Relaxed structures from a DFT study of Al substituting for Ni at the Σ5 (310)[001] symmetric tilt grain boundary in CsCl-type NiAl

They can include metastable forms and reference structures, such as a clean host or a free molecule. Learned potentials proposed many of the starting structures, and made any amorphous part.

A periodic cell (Al85Ni83), relaxed in r2SCAN with the first 24 atoms held:
168
Lattice="8.5913 0 0 0 9.056 0 0 0 26.1439" pbc="T T T"
Ni 0 1.01 0
Ni 2.864 1.01 0
Ni 5.728 1.01 0
Al 1.432 5.395 0
Al 4.296 5.395 0
Al 7.159 5.395 0
Ni 0 7.196 1.179
Ni 2.864 7.196 1.179
Ni 5.728 7.196 1.179
Al 1.432 2.71 1.275
Al 4.296 2.71 1.275
Al 7.159 2.71 1.275
Al 1.432 0.002 1.853
Al 4.296 0.002 1.853
Al 7.159 0.002 1.853
Al 1.432 0.002 24.291
Al 4.296 0.002 24.291
Al 7.159 0.002 24.291
Al 1.432 2.71 24.869
Al 4.296 2.71 24.869
Al 7.159 2.71 24.869
Ni 0 7.196 24.965
Ni 2.864 7.196 24.965
Ni 5.728 7.196 24.965
Ni 0 4.56 2.005
Ni 2.864 4.56 2.007
Ni 5.728 4.56 2.007
Al 1.432 6.318 2.906
Al 4.296 6.318 2.906
Al 7.16 6.318 2.906
Ni 0 1.752 2.958
Ni 2.865 1.751 2.957
Ni 5.726 1.751 2.957
Ni 0.001 8.144 3.737
Ni 2.865 8.144 3.729
Ni 5.728 8.143 3.729
Al 1.432 3.591 3.843
Al 4.296 3.59 3.842
Al 7.161 3.591 3.844
Al 1.435 0.853 4.712
Al 4.296 0.85 4.717
Al 7.157 0.853 4.712
Ni 0.002 5.393 4.722
Ni 2.865 5.393 4.721
Ni 5.729 5.393 4.721
Al 1.437 7.205 5.57
Al 4.297 7.212 5.569
Al 7.157 7.204 5.57
Ni 0.002 2.639 5.661
Ni 2.864 2.641 5.656
Ni 5.731 2.641 5.656
Al 1.433 4.451 6.526
Al 4.297 4.453 6.519
Al 7.162 4.451 6.526
Ni 0.001 8.98 6.468
Ni 2.859 8.992 6.493
Ni 5.735 8.991 6.492
Al 4.297 1.711 7.446
Ni 0.002 6.277 7.369
Ni 2.868 6.274 7.365
Ni 5.727 6.274 7.365
Al 1.429 1.706 7.454
Al 7.166 1.706 7.454
Ni 0.002 3.513 8.344
Ni 2.876 3.514 8.333
Ni 5.719 3.514 8.333
Al 1.434 8.082 8.288
Al 4.298 8.087 8.281
Al 7.162 8.082 8.288
Al 1.438 5.328 9.192
Al 4.298 5.309 9.195
Al 7.159 5.328 9.191
Ni 0.003 0.789 9.322
Ni 2.881 0.808 9.293
Ni 5.713 0.808 9.292
Ni 2.901 7.142 10.023
Ni 5.697 7.142 10.022
Ni 0.004 7.163 10.048
Al 1.446 2.622 10.128
Al 7.151 2.622 10.127
Al 4.299 2.605 10.185
Ni 0.003 4.38 11.044
Ni 2.863 4.37 11.067
Ni 5.735 4.37 11.068
Al 1.517 8.854 11.057
Al 7.08 8.853 11.056
Al 4.299 8.963 11.161
Al 1.447 6.25 11.768
Al 4.3 6.262 11.776
Al 7.151 6.25 11.767
Ni 2.791 1.729 11.918
Ni 5.807 1.728 11.917
Al 0 1.567 12.222
Ni 0.004 8.017 12.918
Ni 2.869 8.041 13.027
Ni 5.732 8.042 13.027
Al 4.301 3.635 13.072
Al 1.461 3.749 13.132
Al 7.14 3.75 13.132
Ni 2.841 1.979 14.287
Ni 5.76 1.978 14.287
Al 1.435 6.418 14.324
Al 4.301 6.415 14.325
Al 7.167 6.418 14.324
Ni 0.005 2.09 14.408
Al 1.416 0.084 14.846
Al 4.3 0.089 14.845
Al 7.185 0.084 14.846
Ni 0.005 4.6 15.149
Ni 2.887 4.583 15.106
Ni 5.714 4.583 15.106
Al 4.3 2.792 16.013
Ni 0.005 7.351 16.012
Ni 2.866 7.377 15.994
Ni 5.734 7.378 15.994
Al 1.476 2.826 16.07
Al 7.124 2.826 16.069
Ni 0.004 0.949 16.79
Ni 2.869 0.928 16.782
Ni 5.73 0.928 16.782
Al 1.447 5.526 16.938
Al 4.3 5.53 16.93
Al 7.152 5.526 16.938
Ni 0.004 3.702 17.829
Ni 2.889 3.705 17.837
Ni 5.71 3.705 17.836
Al 1.434 8.225 17.792
Al 4.299 8.221 17.791
Al 7.165 8.225 17.792
Al 1.439 1.842 18.661
Al 4.299 1.837 18.654
Al 7.158 1.842 18.661
Ni 0.003 6.417 18.759
Ni 2.868 6.424 18.758
Ni 5.729 6.424 18.758
Ni 0.003 0.048 19.592
Ni 2.867 0.044 19.595
Ni 5.729 0.044 19.594
Al 1.437 4.585 19.625
Al 4.298 4.592 19.635
Al 7.159 4.585 19.625
Ni 0.002 2.741 20.462
Ni 2.869 2.739 20.466
Ni 5.727 2.738 20.465
Al 1.433 7.312 20.557
Al 4.298 7.312 20.559
Al 7.162 7.312 20.557
Al 1.433 0.924 21.399
Al 4.297 0.922 21.4
Al 7.161 0.924 21.398
Ni 0.001 5.478 21.427
Ni 2.864 5.48 21.434
Ni 5.73 5.48 21.434
Al 1.433 3.644 22.295
Al 4.297 3.645 22.298
Al 7.161 3.644 22.295
Ni 0.001 8.199 22.409
Ni 2.864 8.198 22.41
Ni 5.729 8.198 22.41
Ni 0 1.782 23.174
Ni 2.864 1.782 23.172
Ni 5.728 1.783 23.172
Al 1.431 6.359 23.234
Al 4.296 6.359 23.235
Al 7.161 6.359 23.233
Ni 0.001 4.579 24.138
Ni 2.863 4.58 24.14
Ni 5.729 4.58 24.139

A slab (Al85Ni83, net moment 1.6 μB), relaxed in r2SCAN with the first 24 atoms held:
168
Lattice="8.5913 0 0 0 9.056 0 0 0 38.56" pbc="T T F"
Al 1.433 8.987 15.665
Al 4.297 8.987 15.665
Al 7.16 8.987 15.665
Al 1.433 2.622 16.239
Al 4.297 2.622 16.239
Al 7.16 2.622 16.239
Ni 0.001 7.125 16.329
Ni 2.865 7.125 16.329
Ni 5.728 7.125 16.329
Ni 0.001 0.925 17.533
Ni 2.865 0.925 17.533
Ni 5.728 0.925 17.533
Al 1.433 5.325 17.505
Al 4.297 5.325 17.505
Al 7.16 5.325 17.505
Ni 0.001 7.131 18.692
Ni 2.865 7.131 18.692
Ni 5.728 7.131 18.692
Al 1.433 2.632 18.786
Al 4.297 2.632 18.786
Al 7.16 2.632 18.786
Al 1.433 8.985 19.389
Al 4.297 8.985 19.389
Al 7.16 8.985 19.389
Al 0.005 4.745 6.241
Al 1.433 8.816 6.491
Al 4.298 8.799 6.489
Al 7.165 8.816 6.492
Ni 2.65 4.558 6.622
Ni 5.945 4.557 6.623
Al 4.298 2.762 7.234
Al 1.446 2.653 7.287
Al 7.151 2.653 7.287
Ni 0.003 7.068 7.346
Ni 2.849 7.13 7.4
Ni 5.747 7.13 7.399
Ni 2.89 0.848 8.122
Ni 5.706 0.849 8.122
Ni 0.003 0.854 8.122
Al 4.298 5.353 8.237
Al 1.437 5.383 8.416
Al 7.16 5.383 8.415
Ni 0.003 3.519 9.196
Ni 2.871 3.514 9.192
Ni 5.726 3.514 9.192
Al 1.433 8.073 9.166
Al 4.298 8.063 9.158
Al 7.163 8.073 9.165
Al 1.442 1.687 10.014
Al 4.298 1.693 10.009
Al 7.154 1.687 10.014
Ni 0.001 6.293 10.181
Ni 2.891 6.284 10.154
Ni 5.705 6.283 10.154
Al 1.439 4.435 10.999
Al 4.298 4.432 10.973
Al 7.157 4.435 10.999
Ni 0.002 8.955 10.982
Ni 2.872 8.956 10.993
Ni 5.724 8.956 10.992
Ni 0.002 2.597 11.819
Ni 2.868 2.597 11.836
Ni 5.727 2.597 11.836
Al 1.441 7.182 11.941
Al 4.298 7.183 11.948
Al 7.154 7.182 11.942
Al 1.431 0.805 12.773
Al 4.298 0.806 12.777
Al 7.163 0.805 12.773
Ni 0.002 5.358 12.801
Ni 2.871 5.35 12.796
Ni 5.724 5.35 12.796
Al 1.431 3.535 13.66
Al 4.297 3.535 13.661
Al 7.164 3.535 13.66
Ni 0.002 8.096 13.78
Ni 2.864 8.099 13.78
Ni 5.731 8.099 13.781
Ni 0.001 1.688 14.537
Ni 2.864 1.691 14.534
Ni 5.731 1.692 14.534
Al 1.435 6.257 14.605
Al 4.297 6.258 14.606
Al 7.159 6.257 14.605
Ni 0.001 4.485 15.501
Ni 2.865 4.483 15.502
Ni 5.728 4.483 15.502
Ni 0.001 4.505 19.5
Ni 2.865 4.506 19.498
Ni 5.729 4.506 19.498
Al 1.433 6.27 20.427
Al 4.297 6.27 20.428
Al 7.161 6.27 20.427
Ni 0.001 1.698 20.486
Ni 2.865 1.699 20.488
Ni 5.728 1.699 20.488
Al 1.434 3.562 21.346
Al 4.297 3.563 21.345
Al 7.161 3.562 21.346
Ni 0.001 8.091 21.275
Ni 2.865 8.091 21.275
Ni 5.729 8.091 21.275
Ni 0.002 5.37 22.234
Ni 2.866 5.371 22.235
Ni 5.73 5.371 22.235
Al 1.433 0.814 22.254
Al 4.297 0.814 22.254
Al 7.161 0.814 22.254
Ni 0.002 2.644 23.15
Ni 2.866 2.645 23.15
Ni 5.73 2.645 23.15
Al 1.434 7.18 23.131
Al 4.298 7.18 23.131
Al 7.162 7.18 23.131
Al 1.434 4.463 24.048
Al 4.298 4.464 24.048
Al 7.162 4.463 24.048
Ni 0.003 8.975 24.059
Ni 2.866 8.975 24.059
Ni 5.73 8.975 24.059
Al 1.435 1.743 24.945
Al 4.298 1.743 24.945
Al 7.162 1.743 24.945
Ni 0.003 6.265 24.961
Ni 2.866 6.265 24.962
Ni 5.73 6.265 24.962
Ni 0.003 3.556 25.851
Ni 2.867 3.556 25.85
Ni 5.731 3.556 25.85
Al 1.435 8.072 25.861
Al 4.299 8.072 25.861
Al 7.163 8.072 25.861
Ni 0.003 0.859 26.746
Ni 2.867 0.859 26.746
Ni 5.731 0.859 26.746
Al 1.435 5.347 26.796
Al 4.299 5.347 26.796
Al 7.163 5.347 26.796
Al 1.436 2.677 27.666
Al 4.299 2.677 27.666
Al 7.163 2.677 27.666
Ni 0.004 7.143 27.661
Ni 2.867 7.143 27.661
Ni 5.731 7.143 27.661
Al 1.435 8.982 28.52
Al 4.299 8.982 28.52
Al 7.163 8.982 28.52
Ni 0.004 4.466 28.675
Ni 2.868 4.466 28.676
Ni 5.731 4.466 28.675
Ni 0.004 1.724 29.398
Ni 2.867 1.724 29.398
Ni 5.731 1.724 29.398
Al 1.436 6.288 29.569
Al 4.3 6.288 29.569
Al 7.163 6.288 29.569
Ni 0.004 8.128 30.229
Ni 2.867 8.128 30.229
Ni 5.731 8.128 30.229
Al 1.436 3.506 30.442
Al 4.3 3.506 30.441
Al 7.163 3.506 30.442
Al 1.436 0.706 31.291
Al 4.3 0.706 31.291
Al 7.163 0.706 31.291
Ni 0.004 2.457 32.029
Ni 2.868 2.457 32.029
Ni 5.731 2.457 32.028

A slab (Al85Ni83), relaxed in r2SCAN with the first 24 atoms held:
168
Lattice="8.5913 0 0 0 9.056 0 0 0 38.56" pbc="T T F"
Al 1.433 8.987 15.665
Al 4.297 8.987 15.665
Al 7.16 8.987 15.665
Al 1.433 2.622 16.239
Al 4.297 2.622 16.239
Al 7.16 2.622 16.239
Ni 0.001 7.125 16.329
Ni 2.865 7.125 16.329
Ni 5.728 7.125 16.329
Ni 0.001 0.925 17.533
Ni 2.865 0.925 17.533
Ni 5.728 0.925 17.533
Al 1.433 5.325 17.505
Al 4.297 5.325 17.505
Al 7.16 5.325 17.505
Ni 0.001 7.131 18.692
Ni 2.865 7.131 18.692
Ni 5.728 7.131 18.692
Al 1.433 2.632 18.786
Al 4.297 2.632 18.786
Al 7.16 2.632 18.786
Al 1.433 8.985 19.389
Al 4.297 8.985 19.389
Al 7.16 8.985 19.389
Al 1.434 8.825 6.5
Al 4.298 8.825 6.5
Al 7.162 8.825 6.5
Ni 0.001 4.574 6.643
Ni 2.865 4.574 6.643
Ni 5.729 4.574 6.643
Al 1.434 2.724 7.248
Al 4.297 2.724 7.248
Al 7.161 2.724 7.248
Ni 0.002 7.135 7.399
Ni 2.866 7.135 7.399
Ni 5.73 7.135 7.399
Ni 0.002 0.877 8.125
Ni 2.866 0.877 8.125
Ni 5.73 0.877 8.125
Al 1.434 5.374 8.339
Al 4.298 5.374 8.339
Al 7.161 5.374 8.339
Ni 0.002 3.506 9.208
Ni 2.866 3.506 9.209
Ni 5.73 3.506 9.208
Al 1.434 8.079 9.167
Al 4.298 8.079 9.167
Al 7.162 8.079 9.167
Al 1.434 1.692 10.019
Al 4.298 1.692 10.019
Al 7.162 1.692 10.019
Ni 2.866 6.283 10.15
Ni 0.002 6.283 10.15
Ni 5.729 6.283 10.15
Al 1.434 4.436 10.986
Al 4.298 4.436 10.986
Al 7.161 4.436 10.986
Ni 0.002 8.957 10.995
Ni 2.866 8.957 10.995
Ni 5.729 8.957 10.995
Ni 0.002 2.598 11.844
Ni 2.866 2.598 11.845
Ni 5.73 2.598 11.844
Al 1.433 7.179 11.937
Al 4.297 7.179 11.937
Al 7.161 7.179 11.937
Al 1.433 0.805 12.777
Al 4.297 0.805 12.777
Al 7.161 0.805 12.777
Ni 0.002 5.354 12.795
Ni 2.865 5.354 12.795
Ni 5.729 5.354 12.795
Al 1.434 3.539 13.663
Al 4.297 3.539 13.663
Al 7.161 3.539 13.663
Ni 0.002 8.096 13.777
Ni 2.866 8.096 13.777
Ni 5.729 8.096 13.777
Ni 0.001 1.692 14.533
Ni 2.865 1.693 14.532
Ni 5.729 1.692 14.533
Al 1.433 6.258 14.605
Al 4.297 6.258 14.604
Al 7.161 6.258 14.605
Ni 0.001 4.486 15.504
Ni 2.865 4.486 15.505
Ni 5.729 4.486 15.504
Ni 0.002 4.506 19.499
Ni 2.865 4.506 19.498
Ni 5.729 4.506 19.5
Al 1.433 6.268 20.427
Al 4.297 6.268 20.428
Al 7.161 6.269 20.427
Ni 0.001 1.699 20.485
Ni 2.865 1.698 20.484
Ni 5.728 1.699 20.486
Al 1.434 3.561 21.346
Al 4.297 3.561 21.346
Al 7.161 3.561 21.346
Ni 0.003 8.09 21.276
Ni 2.865 8.088 21.269
Ni 5.728 8.09 21.276
Al 7.161 0.815 22.25
Ni 0.003 5.366 22.235
Ni 2.866 5.367 22.239
Ni 5.729 5.366 22.235
Al 1.435 0.814 22.25
Al 4.295 0.814 22.25
Ni 0.004 2.641 23.149
Ni 5.728 2.641 23.149
Al 1.435 7.177 23.128
Al 4.297 7.177 23.128
Al 7.162 7.177 23.127
Ni 2.866 2.643 23.151
Al 7.162 4.459 24.049
Ni 0.006 8.974 24.048
Ni 2.866 8.973 24.047
Ni 5.727 8.974 24.047
Al 1.434 4.459 24.054
Al 4.298 4.459 24.054
Al 1.441 1.74 24.948
Al 4.293 1.74 24.948
Al 7.162 1.738 24.943
Ni 0.001 6.265 24.957
Ni 2.867 6.267 24.961
Ni 5.732 6.265 24.957
Al 7.163 8.076 25.85
Ni 5.735 3.545 25.857
Ni 8.589 3.545 25.857
Ni 2.867 3.558 25.869
Al 1.435 8.074 25.855
Al 4.299 8.074 25.855
Ni 0.005 0.857 26.741
Ni 5.729 0.857 26.741
Ni 2.867 0.858 26.773
Al 7.163 5.343 26.786
Al 1.422 5.35 26.789
Al 4.312 5.35 26.789
Ni 2.868 7.146 27.646
Al 1.43 2.669 27.669
Al 4.305 2.669 27.669
Al 7.163 2.659 27.686
Ni 5.749 7.15 27.651
Ni 8.577 7.15 27.651
Al 1.421 8.971 28.52
Al 4.314 8.971 28.52
Al 7.163 9.005 28.517
Ni 2.868 4.476 28.623
Ni 5.766 4.455 28.674
Ni 8.562 4.455 28.673
Ni 0.017 1.723 29.433
Ni 2.868 1.71 29.426
Ni 5.719 1.723 29.433
Al 1.419 6.289 29.539
Al 4.316 6.289 29.539
Al 7.163 6.261 29.575
Ni 2.868 8.09 30.19
Ni 5.784 8.117 30.229
Ni 8.542 8.118 30.228
Al 1.445 3.547 30.371
Al 4.291 3.547 30.371
Al 7.164 3.451 30.538
Al 1.44 0.595 31.277
Al 4.296 0.595 31.277
Al 7.164 0.79 31.337
Ni 0.29 2.449 32.044
Ni 5.446 2.449 32.044
Al 2.869 2.561 32.415

A slab (Al85Ni83, net moment 1.6 μB), relaxed in r2SCAN with the first 24 atoms held:
168
Lattice="8.5913 0 0 0 9.056 0 0 0 38.56" pbc="T T F"
Al 1.433 8.987 15.665
Al 4.297 8.987 15.665
Al 7.16 8.987 15.665
Al 1.433 2.622 16.239
Al 4.297 2.622 16.239
Al 7.16 2.622 16.239
Ni 0.001 7.125 16.329
Ni 2.865 7.125 16.329
Ni 5.728 7.125 16.329
Ni 0.001 0.925 17.533
Ni 2.865 0.925 17.533
Ni 5.728 0.925 17.533
Al 1.433 5.325 17.505
Al 4.297 5.325 17.505
Al 7.16 5.325 17.505
Ni 0.001 7.131 18.692
Ni 2.865 7.131 18.692
Ni 5.728 7.131 18.692
Al 1.433 2.632 18.786
Al 4.297 2.632 18.786
Al 7.16 2.632 18.786
Al 1.433 8.985 19.389
Al 4.297 8.985 19.389
Al 7.16 8.985 19.389
Al 1.167 6.323 5.888
Al 4.359 8.846 6.511
Al 1.401 8.861 6.519
Ni 0.029 4.442 6.645
Ni 2.744 4.576 6.644
Al 7.327 8.537 6.591
Ni 5.778 4.551 6.655
Al 4.306 2.705 7.242
Al 1.46 2.651 7.258
Al 7.119 2.667 7.265
Ni 2.905 7.162 7.373
Ni 5.666 7.14 7.471
Ni 2.88 0.822 8.119
Ni 5.781 0.818 8.126
Ni 8.564 0.871 8.157
Al 4.274 5.355 8.304
Al 7.229 5.458 8.274
Al 1.413 5.378 8.399
Al 1.409 8.055 9.146
Ni 2.869 3.494 9.176
Ni 5.734 3.529 9.195
Ni 8.584 3.51 9.176
Al 4.292 8.081 9.21
Al 7.17 8.059 9.212
Al 1.439 1.69 10.015
Al 4.311 1.69 10
Al 7.151 1.697 10.027
Ni 5.733 6.265 10.125
Ni 0.002 6.256 10.2
Ni 2.858 6.29 10.164
Al 1.442 4.42 10.994
Al 4.292 4.435 10.972
Al 7.157 4.43 10.977
Ni 0.01 8.956 10.983
Ni 2.856 8.959 10.996
Ni 5.73 8.964 11.011
Ni 0.001 2.602 11.825
Ni 2.874 2.595 11.828
Ni 5.723 2.601 11.844
Al 1.437 7.183 11.949
Al 4.303 7.179 11.937
Al 7.151 7.18 11.947
Al 1.431 0.81 12.775
Al 4.294 0.805 12.778
Al 7.166 0.807 12.777
Ni 5.726 5.345 12.786
Ni 0 5.355 12.791
Ni 2.869 5.355 12.795
Al 1.436 3.534 13.657
Al 4.294 3.537 13.661
Al 7.162 3.536 13.659
Ni 0.003 8.099 13.782
Ni 2.865 8.097 13.782
Ni 5.729 8.1 13.781
Ni 0.002 1.691 14.538
Ni 2.865 1.688 14.537
Ni 5.728 1.693 14.536
Al 1.434 6.256 14.607
Al 4.299 6.258 14.603
Al 7.158 6.257 14.603
Ni 0 4.484 15.489
Ni 2.867 4.485 15.501
Ni 5.728 4.483 15.504
Ni 0.002 4.506 19.498
Ni 2.865 4.506 19.5
Ni 5.729 4.507 19.497
Al 1.433 6.271 20.427
Al 4.297 6.27 20.428
Al 7.161 6.27 20.427
Ni 0.001 1.698 20.487
Ni 2.865 1.699 20.487
Ni 5.729 1.699 20.489
Al 1.433 3.562 21.346
Al 4.298 3.563 21.345
Al 7.161 3.563 21.345
Ni 0.002 8.091 21.275
Ni 2.865 8.091 21.275
Ni 5.729 8.091 21.274
Ni 0.002 5.371 22.233
Ni 2.866 5.371 22.235
Ni 5.73 5.371 22.236
Al 1.433 0.815 22.254
Al 4.297 0.814 22.254
Al 7.161 0.814 22.254
Ni 2.866 2.645 23.149
Ni 5.73 2.645 23.149
Al 1.434 7.18 23.131
Al 4.298 7.181 23.13
Al 7.162 7.18 23.131
Ni 0.003 2.645 23.15
Al 1.434 4.464 24.048
Al 4.298 4.463 24.048
Al 7.162 4.464 24.048
Ni 0.003 8.975 24.059
Ni 2.866 8.975 24.059
Ni 5.73 8.975 24.059
Al 1.435 1.743 24.945
Al 4.299 1.743 24.945
Al 7.162 1.743 24.945
Ni 0.003 6.265 24.962
Ni 2.867 6.265 24.961
Ni 5.73 6.265 24.962
Ni 5.731 3.556 25.85
Ni 0.003 3.556 25.851
Ni 2.867 3.556 25.851
Al 1.435 8.072 25.861
Al 4.299 8.072 25.861
Al 7.163 8.072 25.861
Ni 0.003 0.859 26.746
Ni 2.867 0.859 26.746
Ni 5.731 0.859 26.746
Al 1.435 5.348 26.795
Al 4.299 5.347 26.796
Al 7.163 5.347 26.796
Al 1.436 2.677 27.666
Al 4.3 2.677 27.666
Al 7.163 2.677 27.666
Ni 0.004 7.143 27.661
Ni 2.868 7.143 27.661
Ni 5.731 7.143 27.66
Al 1.436 8.982 28.519
Al 4.3 8.982 28.52
Al 7.163 8.982 28.519
Ni 0.004 4.466 28.675
Ni 2.868 4.466 28.675
Ni 5.732 4.467 28.676
Ni 0.004 1.724 29.398
Ni 2.868 1.724 29.398
Ni 5.731 1.724 29.398
Al 1.436 6.288 29.569
Al 4.3 6.288 29.569
Al 7.163 6.288 29.569
Ni 0.004 8.128 30.229
Ni 2.868 8.128 30.229
Ni 5.731 8.128 30.229
Al 1.436 3.506 30.442
Al 4.3 3.506 30.441
Al 7.163 3.506 30.441
Al 1.436 0.707 31.291
Al 4.3 0.706 31.291
Al 7.164 0.706 31.291
Ni 0.004 2.457 32.028
Ni 2.868 2.457 32.028
Ni 5.732 2.457 32.028
